Relaxed structures: Ibam Ti6Ge5(010) on Fd-3m HfMo2(100)

2 cells of Ti6Ge5(010) on 3 of HfMo2(100), with [001] along [011]; the film is strained by +2.4% and +1.0% in the plane and −0.6% along its normal. The learned potential PET-MAD placed the film on the substrate, for up to three pairs of terminations. DFT then relaxed up to 6 Å on each side of the interface, with the rest of the substrate held and the rest of the film rigid, and the same atoms of each slab alone.

The interface (40 Ge, 21 Hf, 42 Mo and 48 Ti atoms), relaxed in r2SCAN+rVV10:
151
Lattice="5.3282 0 0 0 15.9847 0 0 0 43.2" pbc="T T F"
Hf 0.024 2.668 7.22
Hf 0.024 7.996 7.22
Hf 0.024 13.325 7.22
Mo 2.662 1.257 7.963
Mo 2.671 4.07 7.965
Mo 2.662 6.585 7.963
Mo 2.671 9.398 7.965
Mo 2.662 11.913 7.963
Mo 2.671 14.727 7.965
Hf 0.009 0.003 8.888
Hf 0.009 5.331 8.888
Hf 0.009 10.659 8.888
Mo 1.336 2.664 9.808
Mo 4.005 2.664 9.802
Mo 1.336 7.993 9.808
Mo 4.005 7.992 9.802
Mo 1.336 13.321 9.808
Mo 4.005 13.32 9.802
Hf 2.667 0.001 10.724
Hf 2.667 5.329 10.724
Hf 2.667 10.658 10.724
Mo 0.001 1.327 11.663
Mo 0.001 3.995 11.662
Mo 0.001 6.656 11.663
Mo 0.001 9.323 11.662
Mo 0.001 11.984 11.663
Mo 0.001 14.652 11.662
Hf 2.664 2.664 12.597
Hf 2.664 7.992 12.597
Hf 2.664 13.321 12.597
Mo 1.332 0 13.539
Mo 3.996 0 13.539
Mo 1.332 5.328 13.539
Mo 3.996 5.328 13.539
Mo 1.332 10.656 13.539
Mo 3.996 10.656 13.539
Hf 0.012 2.665 14.484
Hf 5.316 7.999 14.469
Hf 5.327 13.314 14.472
Mo 2.706 1.337 15.436
Mo 2.671 3.999 15.431
Mo 2.655 6.649 15.403
Mo 2.633 9.339 15.424
Mo 2.632 11.977 15.44
Mo 2.686 14.652 15.402
Hf 5.316 5.322 16.333
Hf 0.064 0.023 16.359
Hf 5.265 10.638 16.374
Mo 1.271 8.011 17.241
Mo 1.396 2.683 17.32
Mo 4.046 2.679 17.331
Mo 3.955 8.007 17.271
Mo 1.316 13.287 17.284
Mo 3.963 13.319 17.28
Hf 2.79 0.045 18.198
Hf 2.627 5.327 18.259
Hf 2.535 10.639 18.297
Mo 0.162 14.745 18.931
Mo 5.278 6.62 19.062
Mo 5.305 4.07 19.172
Mo 5.193 9.371 19.248
Mo 4.99 11.938 19.183
Mo 0.165 1.421 19.257
Ge 2.487 8.012 19.634
Ti 2.816 2.599 20.121
Ge 1.75 15.817 20.769
Ge 4.205 15.898 20.859
Ge 3.58 4.968 21.117
Ge 4.804 7.748 21.212
Ge 3.306 12.632 21.221
Ti 1.012 5.611 21.254
Ti 3.445 9.966 21.322
Ge 0.798 10.901 21.301
Ti 0.489 13.568 21.314
Ge 0.521 2.958 21.411
Ti 0.517 0.83 22.868
Ti 3.183 14.742 22.903
Ti 3.259 6.846 22.993
Ti 0.699 8.907 23.034
Ti 1.975 3.846 23.387
Ti 1.993 11.842 23.441
Ti 4.629 3.882 23.479
Ti 4.643 11.8 23.45
Ge 3.257 1.504 23.754
Ge 0.656 6.221 23.832
Ge 3.319 9.478 23.877
Ge 0.574 14.179 23.863
Ge 0.635 2.283 25.171
Ge 3.27 5.381 25.196
Ge 0.65 10.3 25.217
Ge 3.305 13.39 25.187
Ti 1.947 15.835 25.444
Ti 1.974 7.832 25.49
Ti 4.637 7.832 25.474
Ti 4.596 15.85 25.46
Ti 3.29 2.977 26.331
Ti 0.625 4.705 26.332
Ti 3.29 10.97 26.331
Ti 0.625 12.697 26.332
Ge 3.287 0.619 27.545
Ge 3.287 8.611 27.545
Ge 0.628 7.064 27.55
Ge 0.628 15.057 27.55
Ti 0.625 1.781 27.656
Ti 3.289 5.901 27.658
Ti 0.625 9.774 27.656
Ti 3.289 13.893 27.658
Ge 1.958 3.84 28.699
Ge 4.622 3.841 28.699
Ge 1.958 11.832 28.699
Ge 4.622 11.833 28.699
Ti 3.289 1.781 29.741
Ti 0.627 5.899 29.742
Ti 3.289 9.773 29.741
Ti 0.627 13.891 29.742
Ge 0.627 0.619 29.85
Ge 3.289 7.061 29.854
Ge 0.627 8.611 29.85
Ge 3.289 15.054 29.854
Ti 0.627 2.975 31.067
Ti 3.288 4.705 31.067
Ti 0.627 10.968 31.067
Ti 3.288 12.698 31.067
Ti 1.957 7.838 31.932
Ti 4.621 7.838 31.932
Ti 1.957 15.83 31.932
Ti 4.621 15.831 31.932
Ge 3.292 2.28 32.182
Ge 0.625 5.401 32.181
Ge 3.292 10.272 32.182
Ge 0.625 13.393 32.181
Ge 0.626 1.434 33.639
Ge 3.288 6.246 33.633
Ge 0.626 9.426 33.639
Ge 3.288 14.238 33.633
Ti 1.957 3.842 33.89
Ti 4.622 3.845 33.891
Ti 1.957 11.834 33.89
Ti 4.622 11.837 33.891
Ti 3.29 0.809 34.363
Ti 0.624 6.867 34.367
Ti 3.29 8.801 34.363
Ti 0.624 14.86 34.367
Ti 0.627 2.477 35.986
Ti 3.291 5.211 35.979
Ti 0.627 10.469 35.986
Ti 3.291 13.203 35.979
Ge 3.293 2.669 36.085
Ge 0.628 5.014 36.09
Ge 3.293 10.662 36.085
Ge 0.628 13.006 36.09

The strained slab of Ibam Ti6Ge5(010) alone (40 Ge and 48 Ti atoms), relaxed in r2SCAN+rVV10:
88
Lattice="5.3282 0 0 0 15.9847 0 0 0 28.8" pbc="T T F"
Ge 1.936 7.83 6.736
Ge 4.601 7.831 6.735
Ge 1.936 15.822 6.736
Ge 4.601 15.823 6.735
Ti 3.268 2 7.294
Ge 0.604 2.971 7.327
Ge 3.269 4.696 7.326
Ti 0.604 5.669 7.294
Ti 3.268 9.992 7.294
Ge 0.604 10.964 7.327
Ge 3.269 12.689 7.326
Ti 0.604 13.661 7.294
Ti 0.604 0.851 8.923
Ti 3.269 6.817 8.923
Ti 0.604 8.843 8.923
Ti 3.269 14.809 8.923
Ti 1.937 3.834 9.468
Ti 4.601 3.833 9.469
Ti 1.937 11.827 9.468
Ti 4.601 11.826 9.469
Ge 3.268 1.46 9.832
Ge 0.604 6.208 9.832
Ge 3.268 9.452 9.832
Ge 0.604 14.2 9.832
Ge 0.606 2.27 11.177
Ge 3.27 5.398 11.178
Ge 0.606 10.262 11.177
Ge 3.27 13.39 11.178
Ti 1.936 7.829 11.466
Ti 4.601 7.83 11.467
Ti 1.936 15.821 11.466
Ti 4.601 15.822 11.467
Ti 3.269 2.97 12.322
Ti 0.605 4.698 12.323
Ti 3.269 10.963 12.322
Ti 0.605 12.69 12.323
Ge 3.266 0.612 13.536
Ge 0.607 7.057 13.542
Ge 3.266 8.604 13.536
Ge 0.607 15.049 13.542
Ti 0.604 1.774 13.647
Ti 3.269 5.894 13.65
Ti 0.604 9.767 13.647
Ti 3.269 13.886 13.65
Ge 1.937 3.833 14.69
Ge 4.601 3.834 14.69
Ge 1.937 11.825 14.69
Ge 4.601 11.826 14.69
Ti 3.268 1.774 15.732
Ti 0.606 5.892 15.734
Ti 3.268 9.766 15.732
Ti 0.606 13.884 15.734
Ge 0.606 0.612 15.841
Ge 3.268 7.054 15.845
Ge 0.606 8.604 15.841
Ge 3.268 15.047 15.845
Ti 0.606 2.968 17.058
Ti 3.267 4.698 17.058
Ti 0.606 10.961 17.058
Ti 3.267 12.691 17.058
Ti 1.936 7.831 17.924
Ti 4.6 7.831 17.924
Ti 1.936 15.823 17.924
Ti 4.6 15.824 17.924
Ge 3.271 2.273 18.173
Ge 0.605 5.394 18.172
Ge 3.271 10.265 18.173
Ge 0.605 13.386 18.172
Ge 0.605 1.427 19.63
Ge 3.268 6.239 19.624
Ge 0.605 9.419 19.63
Ge 3.268 14.231 19.624
Ti 1.937 3.834 19.881
Ti 4.601 3.838 19.882
Ti 1.937 11.827 19.881
Ti 4.601 11.83 19.882
Ti 3.269 0.802 20.355
Ti 0.603 6.86 20.358
Ti 3.269 8.794 20.355
Ti 0.603 14.852 20.358
Ti 0.606 2.47 21.977
Ti 3.271 5.204 21.97
Ti 0.606 10.462 21.977
Ti 3.271 13.196 21.97
Ge 3.272 2.662 22.077
Ge 0.607 5.007 22.082
Ge 3.272 10.655 22.077
Ge 0.607 12.999 22.082

The interface (40 Ge, 21 Hf, 42 Mo and 48 Ti atoms), relaxed in r2SCAN+rVV10:
151
Lattice="5.3282 0 0 0 15.9847 0 0 0 43.2" pbc="T T F"
Hf 0.024 2.668 7.23
Hf 0.024 7.996 7.23
Hf 0.024 13.325 7.23
Mo 2.662 1.257 7.973
Mo 2.671 4.07 7.975
Mo 2.662 6.585 7.973
Mo 2.671 9.398 7.975
Mo 2.662 11.913 7.973
Mo 2.671 14.727 7.975
Hf 0.009 0.003 8.898
Hf 0.009 5.331 8.898
Hf 0.009 10.659 8.898
Mo 1.336 2.664 9.818
Mo 4.005 2.664 9.812
Mo 1.336 7.993 9.818
Mo 4.005 7.992 9.812
Mo 1.336 13.321 9.818
Mo 4.005 13.32 9.812
Hf 2.667 0.001 10.735
Hf 2.667 5.329 10.735
Hf 2.667 10.658 10.735
Mo 0.001 1.327 11.673
Mo 0.001 3.995 11.672
Mo 0.001 6.656 11.673
Mo 0.001 9.323 11.672
Mo 0.001 11.984 11.673
Mo 0.001 14.652 11.672
Hf 2.664 2.664 12.607
Hf 2.664 7.992 12.607
Hf 2.664 13.321 12.607
Mo 1.332 0 13.549
Mo 3.996 0 13.549
Mo 1.332 5.328 13.549
Mo 3.996 5.328 13.549
Mo 1.332 10.656 13.549
Mo 3.996 10.656 13.549
Hf 5.324 2.649 14.497
Hf 5.327 7.992 14.475
Hf 0.003 13.335 14.497
Mo 2.667 3.985 15.419
Mo 2.685 6.651 15.403
Mo 2.64 9.334 15.403
Mo 2.658 12 15.42
Mo 2.64 1.322 15.463
Mo 2.686 14.663 15.463
Hf 0.04 5.349 16.315
Hf 5.285 10.635 16.315
Hf 5.327 -0.001 16.402
Mo 1.28 2.632 17.338
Mo 3.935 2.66 17.34
Mo 1.333 8.017 17.275
Mo 3.991 7.966 17.275
Mo 1.39 13.324 17.341
Mo 4.045 13.351 17.339
Hf 2.725 5.323 18.153
Hf 2.598 10.661 18.153
Hf 2.662 -0.001 18.32
Mo 0.026 4.146 18.971
Mo 5.295 11.836 18.972
Mo 0.321 6.766 19.218
Mo 5.002 9.215 19.218
Mo 4.92 1.189 19.295
Mo 0.403 14.795 19.298
Ti 1.538 2.221 20.47
Ti 3.784 13.76 20.469
Ge 3.989 3.142 20.804
Ge 1.543 5.004 20.814
Ti 4.021 5.914 20.817
Ti 1.301 10.066 20.817
Ge 3.779 10.976 20.814
Ge 1.333 12.838 20.804
Ti 4.047 0.902 22.095
Ti 1.274 15.076 22.097
Ti 1.27 7.116 22.297
Ti 4.053 8.862 22.295
Ti 0.054 4.026 22.836
Ti 5.267 11.953 22.835
Ti 2.709 3.99 22.906
Ti 2.613 11.989 22.906
Ge 1.356 1.603 23.066
Ge 3.966 14.375 23.066
Ge 3.993 6.361 23.292
Ge 1.328 9.617 23.292
Ge 4.046 2.402 24.514
Ge 1.332 5.571 24.547
Ge 3.99 10.407 24.545
Ge 1.275 13.577 24.515
Ti 2.661 15.981 24.788
Ti 5.324 15.981 24.772
Ti 2.661 7.989 24.862
Ti 5.324 7.989 24.864
Ti 1.354 3.068 25.625
Ti 3.966 12.912 25.626
Ti 4.004 4.892 25.68
Ti 1.318 11.088 25.679
Ge 1.326 0.771 26.893
Ge 3.995 7.217 26.898
Ge 1.326 8.763 26.893
Ge 3.995 15.209 26.898
Ti 3.992 1.934 27.004
Ti 1.328 6.053 27.006
Ti 3.992 9.926 27.004
Ti 1.328 14.046 27.006
Ge 2.661 3.993 28.047
Ge 5.325 3.992 28.047
Ge 2.661 11.986 28.047
Ge 5.325 11.985 28.047
Ti 1.328 1.933 29.089
Ti 3.994 6.051 29.09
Ti 1.328 9.925 29.089
Ti 3.994 14.043 29.09
Ge 3.994 0.771 29.198
Ge 1.328 7.214 29.202
Ge 3.994 8.764 29.198
Ge 1.328 15.206 29.202
Ti 3.994 3.128 30.415
Ti 1.327 4.858 30.415
Ti 3.994 11.12 30.415
Ti 1.327 12.85 30.415
Ti 2.659 0 31.268
Ti 2.659 7.992 31.268
Ti 5.324 7.988 31.268
Ti 5.324 15.981 31.268
Ge 1.329 2.418 31.545
Ge 3.993 5.567 31.545
Ge 1.329 10.41 31.545
Ge 3.993 13.559 31.545
Ge 3.991 1.615 32.901
Ge 1.328 6.371 32.902
Ge 3.991 9.607 32.901
Ge 1.328 14.364 32.902
Ti 2.66 3.995 33.231
Ti 5.324 3.991 33.234
Ti 2.66 11.987 33.231
Ti 5.324 11.983 33.234
Ti 1.33 0.996 33.837
Ti 3.996 6.988 33.837
Ti 1.33 8.988 33.837
Ti 3.996 14.98 33.837
Ti 3.989 2.166 35.423
Ge 1.33 3.119 35.364
Ge 3.99 4.872 35.363
Ti 1.322 5.826 35.425
Ti 3.989 10.159 35.423
Ge 1.33 11.112 35.364
Ge 3.99 12.865 35.363
Ti 1.322 13.819 35.425
Ge 5.327 0.005 36.022
Ge 2.664 7.987 36.021
Ge 5.327 7.998 36.022
Ge 2.664 15.979 36.021

The strained slab of Ibam Ti6Ge5(010) alone (40 Ge and 48 Ti atoms), relaxed in r2SCAN+rVV10:
88
Lattice="5.3282 0 0 0 15.9847 0 0 0 28.8" pbc="T T F"
Ge 4.313 2.103 6.701
Ge 1.649 4.481 6.701
Ge 4.313 10.096 6.701
Ge 1.649 12.474 6.701
Ti 1.649 1.936 6.804
Ti 4.314 4.649 6.806
Ti 1.649 9.928 6.804
Ti 4.314 12.641 6.806
Ti 4.312 0.256 8.43
Ti 1.648 6.327 8.431
Ti 4.312 8.248 8.43
Ti 1.648 14.32 8.431
Ti 0.317 3.293 8.868
Ti 2.98 3.292 8.868
Ti 0.317 11.285 8.868
Ti 2.98 11.285 8.868
Ge 1.649 0.888 9.153
Ge 4.312 5.696 9.156
Ge 1.649 8.88 9.153
Ge 4.312 13.688 9.156
Ge 4.313 1.754 10.617
Ge 1.649 4.832 10.619
Ge 4.313 9.747 10.617
Ge 1.649 12.824 10.619
Ti 0.316 7.289 10.875
Ti 2.981 7.288 10.876
Ti 0.316 15.281 10.875
Ti 2.981 15.281 10.876
Ti 1.649 2.369 11.72
Ti 4.312 4.218 11.722
Ti 1.649 10.361 11.72
Ti 4.312 12.211 11.722
Ge 1.646 0.071 12.956
Ge 4.316 6.516 12.961
Ge 1.646 8.063 12.956
Ge 4.316 14.509 12.961
Ti 4.313 1.234 13.067
Ti 1.649 5.353 13.069
Ti 4.313 9.226 13.067
Ti 1.649 13.345 13.069
Ge 0.317 3.292 14.11
Ge 2.981 3.293 14.11
Ge 0.317 11.284 14.11
Ge 2.981 11.285 14.11
Ti 1.648 1.233 15.152
Ti 4.314 5.351 15.153
Ti 1.648 9.225 15.152
Ti 4.314 13.343 15.153
Ge 4.314 0.071 15.261
Ge 1.648 6.514 15.265
Ge 4.314 8.063 15.261
Ge 1.648 14.506 15.265
Ti 4.314 2.428 16.478
Ti 1.647 4.157 16.478
Ti 4.314 10.42 16.478
Ti 1.647 12.15 16.478
Ti 0.316 7.288 17.331
Ti 2.98 7.292 17.331
Ti 0.316 15.28 17.331
Ti 2.98 15.284 17.331
Ge 1.65 1.718 17.608
Ge 4.314 4.867 17.608
Ge 1.65 9.71 17.608
Ge 4.314 12.859 17.608
Ge 4.312 0.914 18.965
Ge 1.648 5.671 18.965
Ge 4.312 8.906 18.965
Ge 1.648 13.663 18.965
Ti 0.316 3.291 19.297
Ti 2.98 3.295 19.294
Ti 0.316 11.283 19.297
Ti 2.98 11.287 19.294
Ti 1.65 0.296 19.9
Ti 4.316 6.288 19.9
Ti 1.65 8.288 19.9
Ti 4.316 14.28 19.9
Ge 1.65 2.419 21.427
Ge 4.31 4.172 21.426
Ge 1.65 10.412 21.427
Ge 4.31 12.164 21.426
Ti 4.309 1.466 21.486
Ti 1.642 5.126 21.488
Ti 4.309 9.458 21.486
Ti 1.642 13.118 21.488
Ge 0.319 7.297 22.085
Ge 2.984 7.287 22.084
Ge 0.319 15.29 22.085
Ge 2.984 15.279 22.084

The interface (40 Ge, 21 Hf, 42 Mo and 48 Ti atoms), relaxed in r2SCAN+rVV10:
151
Lattice="5.3282 0 0 0 15.9847 0 0 0 43.2" pbc="T T F"
Mo 2.673 1.129 7.375
Mo 2.672 4.164 7.355
Mo 2.673 6.458 7.375
Mo 2.672 9.493 7.355
Mo 2.673 11.786 7.375
Mo 2.672 14.821 7.355
Hf 0.011 0.002 8.229
Hf 0.011 5.33 8.229
Hf 0.011 10.658 8.229
Mo 1.333 2.67 9.085
Mo 4.009 2.666 9.088
Mo 1.333 7.999 9.085
Mo 4.009 7.994 9.088
Mo 1.333 13.327 9.085
Mo 4.009 13.322 9.088
Hf 2.67 -0.001 10.072
Hf 2.67 5.327 10.072
Hf 2.67 10.655 10.072
Mo 0.003 1.328 10.963
Mo 0.003 3.996 10.97
Mo 0.003 6.657 10.963
Mo 0.003 9.324 10.97
Mo 0.003 11.985 10.963
Mo 0.003 14.652 10.97
Hf 2.665 2.665 11.913
Hf 2.665 7.994 11.913
Hf 2.665 13.322 11.913
Mo 1.332 0 12.849
Mo 3.996 0 12.849
Mo 1.332 5.328 12.849
Mo 3.996 5.328 12.849
Mo 1.332 10.656 12.849
Mo 3.996 10.656 12.849
Hf 0 2.664 13.791
Hf 0 7.992 13.791
Hf 0 13.321 13.791
Mo 2.644 1.339 14.686
Mo 2.667 4.02 14.703
Mo 2.68 6.67 14.738
Mo 2.651 14.629 14.714
Mo 2.671 9.337 14.761
Mo 2.67 11.961 14.759
Hf 5.291 15.973 15.621
Hf 0.026 5.351 15.668
Hf 0.006 10.642 15.74
Mo 1.299 2.699 16.551
Mo 3.968 2.663 16.555
Mo 1.374 7.945 16.64
Mo 4.035 7.987 16.64
Mo 1.295 13.31 16.601
Mo 4.001 13.309 16.649
Hf 2.589 0.098 17.379
Hf 2.753 5.306 17.51
Hf 2.668 10.631 17.676
Mo 5.249 1.273 18.419
Mo 0.015 4 18.417
Mo 0.118 6.63 18.632
Mo 0.048 9.204 18.555
Mo 0.038 11.857 18.58
Mo 5.244 14.8 18.579
Hf 2.495 13.808 19.126
Hf 2.563 2.657 19.225
Hf 2.837 7.76 19.381
Ge 1.667 5.047 20.213
Ti 1.306 0.352 20.474
Ti 4.247 5.179 20.548
Ge 4.01 10.39 20.491
Ge 4.875 2.462 20.625
Ti 1.325 9.574 20.776
Ge 1.659 12.062 20.76
Ti 4.574 13.188 20.767
Ti 4.135 0.146 21.912
Ti 4.214 8.295 22.139
Ti 1.698 6.526 22.242
Ti 1.592 14.244 22.237
Ti 3.034 3.29 22.512
Ti 0.368 3.384 22.802
Ti 0.226 11.303 22.794
Ti 2.938 11.255 22.847
Ge 1.65 0.926 23.066
Ge 4.291 5.731 23.072
Ge 1.585 8.971 23.222
Ge 4.237 13.661 23.216
Ge 4.284 1.708 24.369
Ge 1.755 4.86 24.431
Ge 4.29 9.705 24.483
Ge 1.613 12.841 24.506
Ti 0.309 7.262 24.766
Ti 2.966 7.31 24.765
Ti 0.302 15.299 24.756
Ti 2.946 15.307 24.773
Ti 1.621 2.361 25.547
Ti 4.362 4.215 25.537
Ti 1.621 10.383 25.635
Ti 4.285 12.188 25.625
Ge 1.621 0.074 26.824
Ge 4.29 6.52 26.829
Ge 1.621 8.066 26.824
Ge 4.29 14.512 26.829
Ti 4.287 1.237 26.935
Ti 1.623 5.356 26.938
Ti 4.287 9.229 26.935
Ti 1.623 13.349 26.938
Ge 0.291 3.296 27.978
Ge 2.956 3.296 27.978
Ge 0.291 11.288 27.978
Ge 2.956 11.289 27.978
Ti 1.623 1.236 29.02
Ti 4.289 5.354 29.021
Ti 1.623 9.229 29.02
Ti 4.289 13.347 29.021
Ge 4.289 0.074 29.129
Ge 1.623 6.517 29.133
Ge 4.289 8.067 29.129
Ge 1.623 14.509 29.133
Ti 4.289 2.431 30.346
Ti 1.622 4.161 30.346
Ti 4.289 10.423 30.346
Ti 1.622 12.153 30.346
Ti 0.291 7.291 31.199
Ti 2.954 7.295 31.199
Ti 0.291 15.284 31.199
Ti 2.954 15.287 31.199
Ge 1.625 1.721 31.477
Ge 4.288 4.87 31.477
Ge 1.625 9.713 31.477
Ge 4.288 12.863 31.477
Ge 4.286 0.917 32.833
Ge 1.623 5.674 32.833
Ge 4.286 8.91 32.833
Ge 1.623 13.667 32.833
Ti 0.291 3.294 33.166
Ti 2.955 3.298 33.162
Ti 0.291 11.287 33.166
Ti 2.955 11.29 33.162
Ti 1.625 0.299 33.768
Ti 4.291 6.291 33.769
Ti 1.625 8.291 33.768
Ti 4.291 14.284 33.769
Ge 1.625 2.423 35.295
Ge 4.285 4.175 35.294
Ge 1.625 10.415 35.295
Ge 4.285 12.168 35.294
Ti 4.284 1.469 35.354
Ti 1.617 5.129 35.357
Ti 4.284 9.462 35.354
Ti 1.617 13.122 35.357
Ge 0.293 7.301 35.953
Ge 2.959 7.29 35.952
Ge 0.293 15.293 35.953
Ge 2.959 15.282 35.952
